Relaxed structures from a DFT study of CH3C(CH2)C(C)CH2 adsorbed on Ru(10-15)

They can include metastable forms and reference structures, such as a clean host or a free molecule. Learned potentials proposed many of the starting structures, and made any amorphous part.

A slab (C6H7Ru80), relaxed in rev-vdW-DF2 with the first 40 atoms held:
93
Lattice="12.5651 0 0 -1.1695 10.7792 0 0 0 25" pbc="T T F"
Ru 6.883 0.747 6
Ru 6.591 3.442 6
Ru 6.299 6.136 6
Ru 6.006 8.831 6
Ru 0.308 0.034 6.134
Ru 0.016 2.728 6.134
Ru -0.276 5.423 6.134
Ru -0.569 8.118 6.134
Ru 4.544 1.856 6.803
Ru 4.252 4.551 6.803
Ru 3.96 7.246 6.803
Ru 3.667 9.941 6.803
Ru 10.535 1.143 6.937
Ru 10.242 3.838 6.937
Ru 9.95 6.533 6.937
Ru 9.657 9.227 6.937
Ru 2.498 0.271 7.607
Ru 2.205 2.966 7.607
Ru 1.913 5.661 7.607
Ru 1.621 8.355 7.607
Ru 8.196 2.252 7.741
Ru 7.903 4.947 7.741
Ru 7.611 7.642 7.741
Ru 7.318 10.337 7.741
Ru 0.159 1.381 8.411
Ru -0.134 4.075 8.411
Ru -0.426 6.77 8.411
Ru -0.718 9.465 8.411
Ru 6.149 0.667 8.544
Ru 5.857 3.362 8.544
Ru 5.564 6.057 8.544
Ru 5.272 8.752 8.544
Ru 10.385 2.49 9.214
Ru 10.092 5.185 9.214
Ru 9.8 7.88 9.214
Ru 9.508 10.574 9.214
Ru 3.81 1.777 9.348
Ru 3.518 4.471 9.348
Ru 3.225 7.166 9.348
Ru 2.933 9.861 9.348
Ru 8.324 0.906 9.994
Ru 8.052 3.6 10.015
Ru 7.764 6.296 10.007
Ru 7.467 8.989 10.011
Ru 1.767 0.193 10.117
Ru 1.475 2.883 10.123
Ru 1.184 5.581 10.111
Ru 0.894 8.277 10.122
Ru 6.01 2.01 10.804
Ru 5.704 4.717 10.796
Ru 5.41 7.397 10.798
Ru 5.131 10.109 10.803
Ru 12.004 1.295 10.943
Ru 11.678 3.985 10.949
Ru 11.383 6.687 10.938
Ru 11.096 9.396 10.943
Ru 3.931 0.425 11.64
Ru 3.35 5.822 11.636
Ru 3.057 8.505 11.646
Ru 9.644 2.456 11.739
Ru 3.633 3.124 11.65
Ru 9.334 5.101 11.741
Ru 9.045 7.802 11.73
Ru 8.774 10.452 11.733
Ru 1.616 1.551 12.337
Ru 1.285 4.232 12.335
Ru 0.992 6.921 12.322
Ru 0.723 9.609 12.332
Ru 7.231 3.547 12.478
Ru 6.973 6.209 12.473
Ru 6.654 8.87 12.474
Ru 7.542 0.821 12.605
Ru 11.937 2.697 13.127
Ru 11.593 5.37 13.094
Ru 11.326 8.022 13.086
C 9.473 1.028 13.212
Ru 5.316 1.944 13.235
Ru 5.018 4.639 13.233
Ru 4.732 7.328 13.239
Ru 4.439 10.022 13.234
Ru 11.017 10.702 13.154
C 10.399 1.185 14.342
H 8.152 9.439 14.65
C 10.699 2.522 14.838
H 9.875 3.242 14.763
C 9.852 10.766 14.95
C 8.99 9.597 15.346
C 12.386 0.051 15.355
H 9.574 8.663 15.393
H 0.323 0.999 15.559
H 11.267 2.578 15.775
H -0.925 9.968 15.876
H 8.568 9.787 16.35

A slab (C6H7Ru80), relaxed in rev-vdW-DF2 with the first 40 atoms held:
93
Lattice="12.5651 0 0 -1.1695 10.7792 0 0 0 25" pbc="T T F"
Ru 6.883 0.747 6
Ru 6.591 3.442 6
Ru 6.299 6.136 6
Ru 6.006 8.831 6
Ru 0.308 0.034 6.134
Ru 0.016 2.728 6.134
Ru -0.276 5.423 6.134
Ru -0.569 8.118 6.134
Ru 4.544 1.856 6.803
Ru 4.252 4.551 6.803
Ru 3.96 7.246 6.803
Ru 3.667 9.941 6.803
Ru 10.535 1.143 6.937
Ru 10.242 3.838 6.937
Ru 9.95 6.533 6.937
Ru 9.657 9.227 6.937
Ru 2.498 0.271 7.607
Ru 2.205 2.966 7.607
Ru 1.913 5.661 7.607
Ru 1.621 8.355 7.607
Ru 8.196 2.252 7.741
Ru 7.903 4.947 7.741
Ru 7.611 7.642 7.741
Ru 7.318 10.337 7.741
Ru 0.159 1.381 8.411
Ru -0.134 4.075 8.411
Ru -0.426 6.77 8.411
Ru -0.718 9.465 8.411
Ru 6.149 0.667 8.544
Ru 5.857 3.362 8.544
Ru 5.564 6.057 8.544
Ru 5.272 8.752 8.544
Ru 10.385 2.49 9.214
Ru 10.092 5.185 9.214
Ru 9.8 7.88 9.214
Ru 9.508 10.574 9.214
Ru 3.81 1.777 9.348
Ru 3.518 4.471 9.348
Ru 3.225 7.166 9.348
Ru 2.933 9.861 9.348
Ru 8.344 0.902 10.015
Ru 8.054 3.596 10.007
Ru 7.755 6.294 10.008
Ru 7.452 8.985 10.004
Ru 1.766 0.191 10.119
Ru 1.472 2.891 10.12
Ru 1.185 5.583 10.117
Ru 0.889 8.282 10.119
Ru 5.994 2.021 10.797
Ru 5.699 4.7 10.799
Ru 5.424 7.416 10.805
Ru 5.134 10.092 10.804
Ru 11.675 4.002 10.946
Ru 11.379 6.682 10.937
Ru 11.131 9.384 10.943
Ru 11.969 1.294 10.957
Ru 3.933 0.433 11.648
Ru 3.638 3.125 11.637
Ru 3.35 5.813 11.646
Ru 3.052 8.506 11.642
Ru 9.626 2.407 11.735
Ru 9.329 5.097 11.709
Ru 9.07 7.76 11.725
Ru 8.77 10.526 11.742
Ru 1.576 1.542 12.341
Ru 1.274 4.241 12.333
Ru 0.984 6.933 12.338
Ru 0.721 9.627 12.341
Ru 7.526 0.85 12.479
Ru 7.263 3.514 12.472
Ru 6.941 6.171 12.473
Ru 6.694 8.903 12.611
Ru 12.209 0.008 13.135
Ru 11.892 2.683 13.092
Ru 11.59 5.351 13.117
Ru 5.312 1.941 13.234
Ru 5.023 4.631 13.239
Ru 4.737 7.33 13.235
Ru 11.355 8.036 13.151
C 8.653 9.068 13.227
Ru 4.447 10.023 13.232
H 9.214 6.47 14.285
C 9.56 9.277 14.376
H 10.023 0.523 14.688
C 10.176 6.809 14.683
C 9.729 10.658 14.82
C 10.331 8.204 15.029
H 10.637 6.112 15.399
H 11.434 0.05 15.759
H -0.749 9.422 16.082
C 11.19 8.534 16.231
H -0.71 7.69 16.457
H 10.55 8.708 17.115
